Relaxed point defects in BiScO3 (R3c)

Each is one defect in a periodic cell, named by the atoms that it adds and removes. Nearby atoms may have rearranged, and its site needn't be the most stable one. Unless it was free, the lattice is the bulk crystal's, which may come from another functional.

Sc in place of one O atom (Bi12O35Sc13, charge +1), loosely relaxed in r2SCAN:
60
Lattice="5.7556 -6.646 -4.8076 -2.8778 8.3075 -4.8076 5.7556 6.646 4.8076" pbc="T T T"
O 3.185 -0.007 -7.97
O 4.044 2.784 -7.928
Bi 2.726 4.616 -7.037
Sc 3.014 1.489 -6.709
O 5.257 -1.603 -5.609
O 4.678 1.037 -5.643
O 4.412 5.356 -5.567
O 7.48 6.287 -5.568
O 1.719 6.138 -5.392
O 1.632 0.949 -5.322
Bi 5.562 3.26 -4.952
Bi 2.955 -1.657 -4.716
Sc 1.778 2.734 -4.219
Sc 5.818 -0.028 -4.148
Sc 8.441 4.935 -4.113
Sc 2.96 5.298 -4.034
O 3.767 3.469 -3.57
O 3.906 9.551 -3.356
O 7.274 -1.139 -3.31
O 6.549 4.551 -3.342
O 7.132 8.741 -3.32
O 3.253 -3.223 -3.184
O 6.098 1.821 -3.231
O 1.348 8.583 -3.213
O 4.115 -0.566 -3.073
O 3.639 6.887 -3.118
O 0.628 1.714 -2.958
O 1.29 4.46 -3.032
Bi 8.747 1.547 -2.55
Bi 0.059 6.488 -2.478
Bi 5.78 6.715 -2.371
Bi 3.205 1.418 -2.18
Sc 8.536 -1.656 -1.714
Sc 0.116 3.274 -1.663
Sc 5.966 3.358 -1.732
Sc 2.831 8.402 -1.741
Sc 2.909 -1.709 -1.599
O 10.23 1.892 -0.909
O 7.732 2.942 -0.934
O 1.588 6.925 -0.917
O 2.106 10.209 -0.885
O 8.095 0.158 -0.841
O 5.603 5.157 -0.792
O 4.634 2.121 -0.659
O 1.896 2.852 -0.669
O 4.562 7.675 -0.689
O 4.306 12.192 -0.686
O 2.574 0.081 -0.631
Bi 5.095 9.994 -0.583
Bi 5.741 0.113 -0.096
Bi 2.928 4.969 -0.032
Sc 8.623 1.667 0.583
Sc 2.875 1.671 0.831
Sc 5.843 6.688 0.766
O 4.123 10.226 1.446
O 3.419 3.477 1.676
O 7.156 5.432 1.697
O 4.133 6.153 1.717
Bi 5.664 3.459 2.356
Bi 5.696 6.577 4.652

Sc in place of one O atom (Bi12O35Sc13, charge +3), loosely relaxed in r2SCAN:
60
Lattice="5.7556 -6.646 -4.8076 -2.8778 8.3075 -4.8076 5.7556 6.646 4.8076" pbc="T T T"
O 3.37 0.005 -7.989
O 3.978 2.83 -8.033
Bi 2.759 4.689 -7.143
Sc 2.959 1.527 -6.81
O 4.655 1.138 -5.685
O 5.229 -1.585 -5.623
O 4.445 5.277 -5.573
O 1.828 6.318 -5.491
Bi 5.591 3.234 -4.916
Bi 2.975 -1.689 -4.776
Sc 1.845 2.633 -4.302
Sc 2.894 5.279 -4.155
Sc 5.792 -0.023 -4.117
Sc 8.403 5.007 -4.045
O 3.72 3.371 -3.826
O 1.188 4.33 -3.359
O 7.151 8.62 -3.396
O 6.556 4.559 -3.296
O 3.357 -3.187 -3.222
O 7.27 -1.058 -3.226
O 5.993 1.836 -3.184
O 4.029 -0.511 -3.131
O 3.516 6.834 -3.113
O 1.329 8.708 -3.13
O 4.069 9.503 -3.116
O 0.584 1.704 -3.042
Bi 8.713 1.478 -2.48
Bi -0.053 6.564 -2.458
Bi 5.682 6.769 -2.351
Bi 3.2 1.461 -2.136
Sc 0.092 3.285 -1.75
Sc 8.56 -1.698 -1.671
Sc 5.979 3.367 -1.675
Sc 2.753 8.25 -1.711
Sc 2.958 -1.678 -1.643
O 10.266 1.889 -0.897
O 1.511 6.916 -0.853
O 8.116 0.133 -0.775
O 7.692 2.889 -0.831
O 5.49 5.176 -0.801
O 4.402 12.083 -0.759
O 1.785 12.822 -0.777
O 1.893 2.902 -0.734
O 4.497 7.745 -0.656
O 2.741 10.067 -0.714
O 2.553 0.091 -0.639
O 4.607 2.131 -0.646
O 7.318 7.554 -0.627
Bi 4.958 10.02 -0.326
Bi 5.788 0.147 0.012
Bi 2.894 4.981 0.016
Sc 8.659 1.65 0.659
Sc 2.866 1.724 0.829
Sc 5.81 6.649 0.766
O 4.111 10.319 1.626
O 3.405 3.508 1.669
O 7.092 5.337 1.701
O 4.144 6.17 1.801
Bi 5.756 3.497 2.329
Bi 5.708 6.653 4.56

Sc in place of one O atom (Bi12O35Sc13, charge +5), loosely relaxed in r2SCAN:
60
Lattice="5.7556 -6.646 -4.8076 -2.8778 8.3075 -4.8076 5.7556 6.646 4.8076" pbc="T T T"
O 3.474 0.136 -7.994
O 4.341 3.075 -7.388
Sc 3.014 1.614 -6.682
O 4.784 1.025 -5.713
O 1.792 5.885 -5.689
O 5.216 -1.616 -5.561
O 4.477 5.341 -5.599
Bi 5.442 3.233 -5.371
Bi 2.933 -1.67 -4.873
O 3.316 3.13 -4.871
Bi 2.98 8.452 -4.695
Sc 2.865 5.157 -4.235
Sc 5.794 0.046 -4.13
Sc 1.614 2.428 -4.135
Sc 8.411 5.098 -4.021
O 3.471 -3.1 -3.345
O 7.403 8.873 -3.333
O 6.622 4.711 -3.209
O 7.049 -1.336 -3.15
O 4.04 -0.461 -3.123
O 5.62 1.905 -3.134
O 1.372 4.173 -3.114
O 3.453 6.761 -3.133
O 4.1 9.502 -3.125
O 1.331 8.677 -3.026
O 0.5 1.498 -2.844
Bi 5.933 -3.223 -2.692
Bi 8.72 1.605 -2.482
Bi -0.021 6.464 -2.46
Bi 5.679 6.761 -2.365
Bi 3.498 1.437 -2.237
Sc 2.953 -1.708 -1.714
Sc 6 3.443 -1.71
Sc 8.637 -1.606 -1.625
Sc 0.086 3.238 -1.635
Sc 2.752 8.18 -1.644
O 10.197 1.839 -0.928
O 5.313 5.206 -0.859
O 8.07 0.19 -0.758
O 7.707 2.961 -0.83
O 4.397 12.118 -0.777
O 2.738 0.119 -0.696
O 1.588 6.834 -0.718
O 2.756 10.095 -0.707
O 1.858 13.008 -0.749
O 4.623 2.208 -0.569
O 7.262 7.49 -0.64
O 4.506 7.808 -0.624
Bi 4.907 10.059 -0.344
O 1.544 2.896 -0.249
Bi 2.833 4.894 0.018
Sc 8.745 1.698 0.671
Sc 2.93 1.693 0.832
Sc 5.698 6.571 0.767
O 7.051 5.262 1.629
O 4.133 10.361 1.643
O 3.93 6.195 1.705
O 3.457 3.495 1.77
Bi 5.752 3.424 2.295
Bi 5.781 6.648 4.531

Sc in place of one O atom (Bi12O35Sc13, charge -1), loosely relaxed in r2SCAN:
60
Lattice="5.7556 -6.646 -4.8076 -2.8778 8.3075 -4.8076 5.7556 6.646 4.8076" pbc="T T T"
O 3.931 2.651 -8.075
O 3.456 -0.048 -8.023
Bi 2.819 4.444 -6.994
Sc 2.966 1.393 -6.757
O 4.711 1.119 -5.694
O 5.28 -1.549 -5.56
O 1.723 6.017 -5.492
O 1.679 0.983 -5.269
Bi 5.494 3.444 -4.95
O 4.873 5.73 -4.858
Sc 5.807 0.002 -4.111
Sc 1.738 2.675 -4.069
Sc 2.916 5.255 -4.055
O 7.081 8.376 -3.483
O 3.174 -3.066 -3.406
O 3.966 3.573 -3.35
O 3.827 9.518 -3.379
O 6.78 4.528 -3.27
O 7.168 -1.207 -3.205
O 4.035 -0.485 -3.148
O 6.051 1.788 -3.139
O 3.353 6.886 -3.085
O 1.255 8.633 -3.124
O 1.332 4.392 -2.995
O 0.499 1.68 -2.935
Bi 5.637 6.547 -2.771
Bi 8.662 1.703 -2.495
Bi 0.052 6.548 -2.44
Bi 3.221 1.427 -2.135
Sc 2.953 -1.717 -1.756
Sc 5.867 3.379 -1.758
Sc 8.571 -1.592 -1.662
Sc -0.016 3.296 -1.671
Sc 2.812 8.368 -1.678
Bi 5.646 9.982 -1.163
O 7.624 2.936 -0.881
O 5.437 5.179 -0.884
O 4.633 7.861 -0.854
O 2.404 10.189 -0.869
O 8.009 0.215 -0.837
O 10.206 1.848 -0.816
O 1.62 6.937 -0.776
O 4.456 12.021 -0.842
O 1.841 12.92 -0.827
O 2.649 0.021 -0.647
O 4.571 2.132 -0.588
O 1.821 2.786 -0.631
Bi 5.682 0.107 -0.058
Bi 8.597 5.044 -0.07
Bi 2.815 4.953 0.035
Sc 5.73 6.735 0.608
Sc 8.623 1.663 0.655
Sc 2.937 11.494 0.694
Sc 2.814 1.682 0.863
O 7.071 5.48 1.605
O 4.049 6.151 1.639
O 3.33 3.427 1.806
O 4.01 10.32 1.917
Bi 5.698 3.469 2.332
Bi 5.731 6.608 4.54

Sc in place of one O atom (Bi12O35Sc13, charge +2, atomic moments summing to 0.8 μB), loosely relaxed in r2SCAN:
60
Lattice="5.7556 -6.646 -4.8076 -2.8778 8.3075 -4.8076 5.7556 6.646 4.8076" pbc="T T T"
O 3.942 2.817 -8.074
O 3.342 0.015 -7.975
Bi 2.743 4.732 -7.17
Sc 2.925 1.547 -6.787
O 5.206 -1.542 -5.687
O 4.657 1.168 -5.704
O 4.429 5.291 -5.565
O 1.78 6.285 -5.513
O 1.604 0.929 -5.358
Bi 5.582 3.296 -4.901
Bi 2.925 -1.719 -4.814
Sc 5.85 -0.062 -4.206
Sc 1.931 2.535 -4.087
Sc 8.429 5.003 -4.067
Sc 2.86 5.27 -4.148
O 3.807 3.464 -3.667
O 7.13 8.628 -3.376
O 7.303 -1.077 -3.279
O 1.175 4.317 -3.342
O 6.596 4.544 -3.294
O 3.328 -3.221 -3.221
O 4.097 -0.66 -3.225
O 5.955 1.792 -3.158
O 1.295 8.709 -3.152
O 3.513 6.809 -3.1
O 4.038 9.501 -3.128
O 0.47 1.729 -3.027
Bi 8.747 1.468 -2.491
Bi -0.082 6.607 -2.518
Bi 5.666 6.763 -2.368
Bi 3.621 1.289 -2.24
Sc 2.896 -1.694 -1.661
Sc 8.558 -1.681 -1.679
Sc 0.073 3.316 -1.73
Sc 2.754 8.261 -1.726
Sc 5.983 3.4 -1.65
O 10.248 1.909 -0.872
O 1.516 6.889 -0.914
O 8.076 0.149 -0.796
O 7.699 2.893 -0.828
O 5.554 5.214 -0.802
O 1.756 12.791 -0.77
O 2.504 0.108 -0.702
O 4.504 7.754 -0.669
O 2.703 10.076 -0.745
O 4.389 12.086 -0.743
O 1.812 3.026 -0.646
O 4.671 2.341 -0.443
Bi 5.041 10.018 -0.306
Bi 5.745 0.185 -0.01
Bi 2.89 4.88 -0.037
Sc 8.643 1.638 0.657
Sc 2.82 1.73 0.746
Sc 5.806 6.651 0.781
O 4.108 10.317 1.608
O 3.367 3.487 1.712
O 7.102 5.315 1.66
O 4.188 6.21 1.898
Bi 5.692 3.407 2.318
Bi 5.714 6.651 4.54

Sc in place of one O atom (Bi12O35Sc13, charge +4, atomic moments summing to 0.8 μB), loosely relaxed in r2SCAN:
60
Lattice="5.7556 -6.646 -4.8076 -2.8778 8.3075 -4.8076 5.7556 6.646 4.8076" pbc="T T T"
O 3.457 0.139 -7.977
O 4.338 3.083 -7.382
Sc 3.003 1.628 -6.651
O 4.807 1.038 -5.725
O 1.755 5.892 -5.665
O 5.211 -1.607 -5.594
O 4.462 5.363 -5.602
Bi 5.457 3.252 -5.366
Bi 2.917 -1.666 -4.864
O 3.317 3.146 -4.884
Sc 5.81 0.036 -4.159
Sc 2.853 5.158 -4.231
Sc 1.664 2.407 -4.039
Sc 8.444 5.071 -4.048
O 3.431 -3.125 -3.335
O 7.4 8.892 -3.308
O 7.048 -1.343 -3.165
O 4.053 -0.536 -3.18
O 5.698 1.908 -3.154
O 6.639 4.722 -3.209
O 3.47 6.764 -3.144
O 4.075 9.492 -3.144
O 1.433 4.174 -3.032
O 1.313 8.651 -3.042
O 0.472 1.475 -2.8
Bi 5.925 -3.23 -2.693
Bi 8.739 1.629 -2.507
Bi -0.029 6.468 -2.488
Bi 5.692 6.755 -2.383
Bi 3.59 1.373 -2.216
Sc 2.914 -1.714 -1.712
Sc 6.003 3.446 -1.703
Sc 2.754 8.198 -1.657
Sc 8.63 -1.593 -1.628
Sc 0.084 3.238 -1.627
O 10.182 1.858 -0.917
O 7.712 2.953 -0.855
O 5.314 5.226 -0.877
O 8.053 0.197 -0.774
O 2.645 0.092 -0.659
O 1.611 6.816 -0.736
O 2.671 10.113 -0.745
O 4.371 12.158 -0.747
O 1.841 13.013 -0.744
O 7.278 7.481 -0.606
O 4.514 7.828 -0.631
O 4.656 2.314 -0.461
Bi 4.985 10.05 -0.444
O 1.498 2.911 -0.186
Bi 2.842 4.882 0.011
Bi 5.84 0.163 0.078
Sc 8.74 1.691 0.663
Sc 2.919 1.693 0.83
Sc 5.706 6.582 0.763
O 7.048 5.265 1.612
O 4.178 10.333 1.569
O 3.921 6.184 1.681
O 3.437 3.483 1.81
Bi 5.72 3.39 2.297
Bi 5.799 6.631 4.543

Bi in place of one O atom (Bi13O35Sc12, charge +1), loosely relaxed in r2SCAN:
60
Lattice="5.7556 -6.646 -4.8076 -2.8778 8.3075 -4.8076 5.7556 6.646 4.8076" pbc="T T T"
O 3.86 2.839 -8.14
O 3.52 -0.149 -7.9
Sc 3.026 1.427 -6.929
O 5.288 -1.632 -5.67
O 4.73 1.12 -5.743
O 7.498 6.205 -5.585
O 4.458 5.342 -5.525
O 1.813 6.128 -5.547
Bi 5.691 3.33 -4.769
Bi 1.887 2.782 -4.691
Sc 5.733 -0.012 -4.171
Sc 8.549 5.005 -4.168
Sc 3.059 5.322 -3.973
O 3.436 -3.196 -3.19
O 7.018 -1.339 -3.199
O 3.958 -0.494 -3.214
O 6.891 4.448 -3.177
O 3.511 7.012 -3.158
O 1.28 8.635 -3.154
O 3.917 9.643 -3.237
O 6.13 1.746 -3.145
O 4.256 3.873 -3.079
O 1.39 4.469 -3.106
O 6.915 8.623 -3.04
O 0.593 1.246 -2.492
Bi 0.022 6.5 -2.492
Bi 5.738 -3.298 -2.396
Bi 8.578 1.664 -2.44
Bi 5.796 6.683 -2.372
Bi 3.048 1.609 -2.261
Sc 0.09 3.283 -1.853
Sc 2.922 -1.679 -1.701
Sc 8.594 -1.629 -1.655
Sc 5.796 3.406 -1.653
Sc 2.717 8.289 -1.704
O 8.103 0.187 -0.799
O 10.214 2.017 -0.799
O 7.613 2.873 -0.807
O 1.595 6.91 -0.762
O 2.309 10.103 -0.798
O 4.341 12.153 -0.837
O 2.47 0.079 -0.676
O 1.838 2.866 -0.712
O 5.408 5.104 -0.66
O 7.387 7.118 -0.748
O 4.579 7.688 -0.72
Bi 5.013 9.945 -0.669
Bi 0.134 0.21 -0.541
O 4.561 2.148 -0.517
Bi 5.766 0.231 -0.031
Bi 2.845 4.944 0.005
Bi 8.64 4.97 -0.033
Sc 8.688 1.653 0.699
Sc 2.852 1.672 0.819
Sc 5.76 6.625 0.764
O 4.291 10.202 1.411
O 7.085 5.257 1.609
O 3.27 3.45 1.726
O 3.982 6.139 1.689
Bi 5.619 3.456 2.279

Bi in place of one O atom (Bi13O35Sc12, charge +3), loosely relaxed in r2SCAN:
60
Lattice="5.7556 -6.646 -4.8076 -2.8778 8.3075 -4.8076 5.7556 6.646 4.8076" pbc="T T T"
O 3.535 0.122 -8.133
O 3.878 2.916 -7.947
Sc 2.927 1.472 -6.842
O 4.63 1.098 -5.678
O 1.751 5.911 -5.682
O 5.349 -1.633 -5.581
O 4.401 5.294 -5.588
O 7.512 6.29 -5.563
Bi 2.958 -1.674 -4.891
Bi 5.71 3.388 -4.803
Bi 2.179 2.371 -4.21
Sc 5.772 0.04 -4.136
Sc 8.513 5.078 -4.139
Sc 2.904 5.261 -4.112
O 3.45 -3.181 -3.318
O 4.11 3.71 -3.322
O 1.272 4.278 -3.26
O 7.105 8.592 -3.345
O 4.02 -0.568 -3.187
O 6.752 4.587 -3.225
O 3.374 6.901 -3.156
O 6.986 -1.302 -3.134
O 6.12 1.82 -3.124
O 4.026 9.595 -3.147
O 1.239 8.67 -3.027
Bi 5.815 -3.123 -2.59
Bi 8.654 1.702 -2.479
Bi 5.656 6.735 -2.461
Bi 0.029 6.586 -2.424
Bi 3.502 1.347 -1.987
Sc 2.864 -1.777 -1.744
Sc 0.13 3.264 -1.749
Sc 8.592 -1.61 -1.64
Sc 5.855 3.422 -1.647
Sc 2.748 8.291 -1.648
O 10.259 1.918 -0.903
O 7.683 2.954 -0.866
O 5.175 5.192 -0.876
O 4.351 12.008 -0.865
O 8.027 0.223 -0.812
O 1.875 2.671 -0.763
O 7.295 7.074 -0.823
O 4.57 7.836 -0.789
O 1.581 6.923 -0.725
O 2.562 10.088 -0.696
O 2.504 -0.059 -0.605
O 4.852 2.355 -0.154
Bi 5.131 9.992 -0.215
Bi 2.856 4.908 0.005
Bi 5.812 0.278 0.073
Sc 8.723 1.677 0.645
Sc 5.687 6.555 0.661
Sc 2.805 1.67 0.909
O 6 8.434 1.46
O 7.034 5.249 1.553
O 3.926 6.113 1.62
O 4.12 10.432 1.655
O 3.209 3.469 1.763
Bi 5.667 3.343 2.252
Bi 5.804 6.673 4.582

Bi in place of one O atom (Bi13O35Sc12, charge +5), loosely relaxed in r2SCAN:
60
Lattice="5.7556 -6.646 -4.8076 -2.8778 8.3075 -4.8076 5.7556 6.646 4.8076" pbc="T T T"
O 3.533 0.066 -8.07
O 3.926 2.906 -7.847
Sc 3.002 1.409 -6.802
O 1.769 5.703 -5.658
O 5.274 -1.611 -5.563
O 4.667 1.14 -5.627
O 4.423 5.254 -5.645
Bi 5.699 3.303 -4.875
Bi 2.917 -1.675 -4.84
Bi 1.946 2.652 -4.378
Sc 5.75 0.03 -4.099
Sc 8.472 5.093 -4.098
Sc 3.023 5.304 -4.089
O 4.085 3.61 -3.438
O 3.422 -3.157 -3.31
O 6.701 4.6 -3.262
O 7.145 8.644 -3.302
O 7.027 -1.312 -3.16
O 0.508 1.714 -3.166
O 6.181 1.823 -3.169
O 3.468 6.934 -3.159
O 4.003 9.609 -3.199
O 4.025 -0.5 -3.077
O 1.36 4.358 -3.136
O 1.291 8.675 -3.049
Bi 5.86 -3.167 -2.644
Bi 8.591 1.649 -2.481
Bi 0.046 6.528 -2.401
Bi 5.718 6.752 -2.399
Bi 3.118 1.405 -2.043
Sc 2.97 -1.779 -1.696
Sc 8.603 -1.63 -1.662
Sc 0.052 3.283 -1.722
Sc 5.835 3.409 -1.744
Sc 2.736 8.247 -1.677
O 10.236 1.908 -0.891
O 7.617 2.946 -0.857
O 8.046 0.197 -0.815
O 5.255 5.162 -0.83
O 4.363 12.059 -0.849
O 1.799 12.926 -0.788
O 1.741 2.641 -0.67
O 1.57 6.905 -0.734
O 7.305 7.196 -0.743
O 4.545 7.801 -0.729
O 2.726 10.064 -0.683
O 2.627 -0.027 -0.587
O 4.557 2.129 -0.622
Bi 4.918 10.005 -0.333
Bi 5.824 0.236 0.031
Bi 2.87 4.938 -0.002
Sc 8.695 1.689 0.642
Sc 5.7 6.584 0.702
Sc 2.838 1.657 0.933
O 7.048 5.311 1.637
O 3.931 6.13 1.621
O 4.162 10.396 1.627
O 3.31 3.475 1.7
Bi 5.722 3.5 2.276
Bi 5.758 6.752 4.622

Bi in place of one O atom (Bi13O35Sc12, charge -1), loosely relaxed in r2SCAN:
60
Lattice="5.7556 -6.646 -4.8076 -2.8778 8.3075 -4.8076 5.7556 6.646 4.8076" pbc="T T T"
O 3.924 2.688 -8.231
Sc 2.792 0.947 -6.978
O 4.44 0.31 -5.891
O 1.841 6.333 -5.591
Bi 2.512 3.004 -5.417
O 4.548 5.644 -5.288
O 5.466 -1.995 -4.979
Bi 3.223 -1.776 -4.925
Bi 5.553 3.6 -4.785
Sc 5.743 0.045 -4.175
Sc 2.781 5.293 -3.957
O -2.077 6.687 -3.719
O 7.064 8.237 -3.472
O 5.732 1.906 -3.254
O 3.572 -3.261 -3.164
O 3.914 -0.48 -3.23
O 6.869 4.553 -3.172
O 1.377 8.958 -3.169
O 7.155 -0.89 -3.06
O 0.434 1.735 -3.144
O 3.199 7.012 -3.12
O 4.102 9.556 -3.107
O 4.259 4.194 -2.994
O 0.999 4.792 -2.962
Bi 0.144 6.844 -2.706
Bi 5.778 -3.073 -2.527
Bi 3.047 1.686 -2.451
Bi 5.533 6.424 -2.476
Bi 8.69 1.679 -2.354
Sc 2.902 -1.676 -1.762
Sc 0.088 3.369 -1.677
Sc 8.665 -1.569 -1.638
Sc 5.788 3.363 -1.648
Sc 2.82 8.402 -1.641
O 7.249 6.611 -0.999
O 4.488 11.863 -0.985
O 2.487 0.13 -0.851
O 1.903 2.864 -0.889
O 1.828 12.754 -0.872
O 10.215 1.98 -0.804
O 7.533 2.772 -0.758
O 1.418 7.154 -0.836
O 8.177 0.207 -0.744
O 4.496 2.092 -0.71
O 4.623 7.758 -0.749
O 2.424 10.091 -0.691
O 5.148 5.028 -0.627
Bi 5.824 0.236 -0.012
Bi 5.43 9.782 -0.024
Bi 2.855 5.078 0.065
Sc 2.875 11.551 0.623
Sc 2.808 1.747 0.668
Sc 5.854 6.56 0.687
Sc 8.787 1.541 0.771
O 3.06 3.54 1.642
O 7.046 5.231 1.67
O 4.073 6.175 1.672
O 4.056 10.455 1.943
Bi 5.806 3.366 2.303
Bi 5.885 6.642 4.46

Bi in place of one O atom (Bi13O35Sc12, charge +2, atomic moments summing to 0.8 μB), loosely relaxed in r2SCAN:
60
Lattice="5.7556 -6.646 -4.8076 -2.8778 8.3075 -4.8076 5.7556 6.646 4.8076" pbc="T T T"
O 3.883 2.814 -8.155
O 3.507 -0.147 -7.859
Sc 3.044 1.449 -6.909
O 4.747 1.135 -5.728
O 5.276 -1.636 -5.645
O 4.452 5.309 -5.565
O 1.82 6.022 -5.595
O 7.484 6.179 -5.588
Bi 2.897 -1.662 -4.854
Bi 5.705 3.337 -4.78
Bi 1.8 2.749 -4.69
Sc 5.73 0.013 -4.166
Sc 8.529 5.035 -4.146
Sc 3.065 5.277 -3.998
O 3.449 -3.153 -3.226
O 6.974 -1.359 -3.171
O 3.962 -0.458 -3.192
O 6.177 1.756 -3.152
O 6.868 4.483 -3.176
O 3.509 6.975 -3.169
O 1.281 8.62 -3.158
O 3.93 9.626 -3.225
O 4.26 3.816 -3.131
O 1.406 4.425 -3.096
O 6.919 8.714 -2.921
Bi 5.809 -3.196 -2.498
O 0.569 1.26 -2.516
Bi 0.011 6.474 -2.472
Bi 8.583 1.675 -2.422
Bi 5.788 6.732 -2.362
Bi 3.056 1.606 -2.241
Sc 0.081 3.277 -1.832
Sc 2.935 -1.693 -1.723
Sc 8.604 -1.628 -1.653
Sc 5.806 3.415 -1.677
Sc 2.695 8.246 -1.716
O 8.117 0.181 -0.77
O 10.228 2.014 -0.769
O 7.611 2.891 -0.805
O 1.59 6.88 -0.756
O 2.426 10.073 -0.771
O 4.331 12.186 -0.826
O 2.503 0.093 -0.716
O 1.832 2.838 -0.708
O 5.343 5.12 -0.69
O 7.385 7.126 -0.704
O 4.549 7.714 -0.719
Bi 0.157 0.232 -0.552
O 4.545 2.118 -0.59
Bi 4.913 9.969 -0.639
Bi 5.804 0.215 -0.028
Bi 2.868 4.935 -0.009
Sc 8.704 1.676 0.717
Sc 2.866 1.662 0.818
Sc 5.742 6.62 0.766
O 4.268 10.231 1.445
O 7.065 5.253 1.603
O 3.273 3.447 1.709
O 3.951 6.124 1.672
Bi 5.635 3.476 2.282

Bi in place of one O atom (Bi13O35Sc12, charge +4, atomic moments summing to 0.8 μB), loosely relaxed in r2SCAN:
60
Lattice="5.7556 -6.646 -4.8076 -2.8778 8.3075 -4.8076 5.7556 6.646 4.8076" pbc="T T T"
O 3.554 0.094 -8.111
O 3.882 2.891 -7.959
Sc 2.965 1.432 -6.843
O 4.649 1.144 -5.664
O 1.797 5.918 -5.671
O 5.304 -1.615 -5.577
O 4.418 5.242 -5.617
Bi 2.945 -1.679 -4.852
Bi 5.703 3.35 -4.814
Bi 2.039 2.487 -4.335
Sc 5.748 0.034 -4.119
Sc 8.504 5.088 -4.104
Sc 2.947 5.272 -4.099
O 4.126 3.69 -3.353
O 7.126 8.582 -3.351
O 3.431 -3.175 -3.294
O 0.33 1.747 -3.269
O 4.006 -0.534 -3.156
O 1.309 4.314 -3.224
O 6.757 4.584 -3.221
O 3.4 6.903 -3.156
O 4.025 9.572 -3.171
O 6.991 -1.312 -3.142
O 6.108 1.806 -3.111
O 1.265 8.682 -3.02
Bi 5.82 -3.137 -2.606
Bi 8.626 1.655 -2.464
Bi 0.043 6.573 -2.414
Bi 5.677 6.73 -2.426
Bi 3.33 1.448 -2.007
Sc 0.082 3.288 -1.761
Sc 2.926 -1.736 -1.713
Sc 8.596 -1.639 -1.655
Sc 5.87 3.422 -1.687
Sc 2.744 8.263 -1.661
O 10.25 1.916 -0.892
O 4.37 12.056 -0.858
O 8.045 0.19 -0.81
O 7.646 2.925 -0.836
O 5.212 5.159 -0.835
O 7.295 7.122 -0.8
O 4.552 7.786 -0.764
O 1.78 12.887 -0.793
O 1.811 2.67 -0.743
O 1.566 6.928 -0.715
O 2.718 10.066 -0.672
O 2.612 -0.01 -0.584
O 4.669 2.219 -0.418
Bi 4.99 9.99 -0.285
Bi 0.039 0.094 -0.221
Bi 2.849 4.928 0
Bi 5.831 0.219 0.051
Sc 8.706 1.673 0.655
Sc 5.678 6.563 0.686
Sc 2.83 1.663 0.926
O 7.03 5.285 1.611
O 3.912 6.131 1.629
O 3.261 3.482 1.712
O 4.138 10.422 1.655
Bi 5.721 3.449 2.296

Bi in place of one Sc atom (Bi13O36Sc11, charge +2), loosely relaxed in r2SCAN:
60
Lattice="5.7556 -6.646 -4.8076 -2.8778 8.3075 -4.8076 5.7556 6.646 4.8076" pbc="T T T"
O 3.415 0.167 -8.033
O 3.913 2.865 -8.039
Bi 2.876 1.66 -6.6
O 5.291 -1.543 -5.585
O 4.656 1.212 -5.628
O 2.363 3.431 -5.645
O 4.446 5.345 -5.586
O 1.795 6.142 -5.604
Bi 5.786 3.367 -4.798
Sc 5.75 0.002 -4.099
Sc 2.886 4.97 -4.113
Sc 8.624 4.987 -4.103
O 3.374 -3.206 -3.196
O 7.055 -1.282 -3.161
O 3.974 -0.496 -3.189
O 0.485 1.777 -3.186
O 6.242 1.798 -3.2
O 4.194 3.697 -3.18
O 1.093 4.497 -3.192
O 6.837 4.529 -3.186
O 3.323 6.738 -3.159
O 1.307 8.648 -3.186
O 7.076 8.594 -3.231
O 3.968 9.469 -3.184
Bi 5.772 -3.17 -2.456
Bi 0.134 6.552 -2.453
Bi 8.632 1.644 -2.414
Bi 2.875 1.667 -2.412
Bi 5.603 6.58 -2.449
Sc 2.872 -1.664 -1.7
Sc 8.646 -1.657 -1.685
Sc 0.013 3.31 -1.691
Sc 5.761 3.299 -1.696
Sc 2.863 8.33 -1.682
O 2.362 0.131 -0.799
O 8.161 0.124 -0.77
O 4.459 1.985 -0.773
O 10.226 1.976 -0.782
O 1.803 2.839 -0.775
O 7.557 2.83 -0.777
O 5.271 5.117 -0.796
O 1.541 7.01 -0.787
O 7.347 6.982 -0.829
O 4.656 7.821 -0.777
O 2.398 10.113 -0.763
O 4.449 11.987 -0.769
O 1.816 12.841 -0.788
Bi 5.759 0.019 -0.006
Bi 8.654 4.934 0.001
Bi 2.882 4.968 0
Bi 5.671 9.971 0.008
Sc 2.904 1.656 0.702
Sc 8.62 1.658 0.698
Sc 5.737 6.647 0.712
O 3.357 3.451 1.617
O 7.06 5.33 1.613
O 3.977 6.161 1.634
O 4.175 10.33 1.637
Bi 5.775 3.342 2.393
Bi 5.761 6.66 4.614
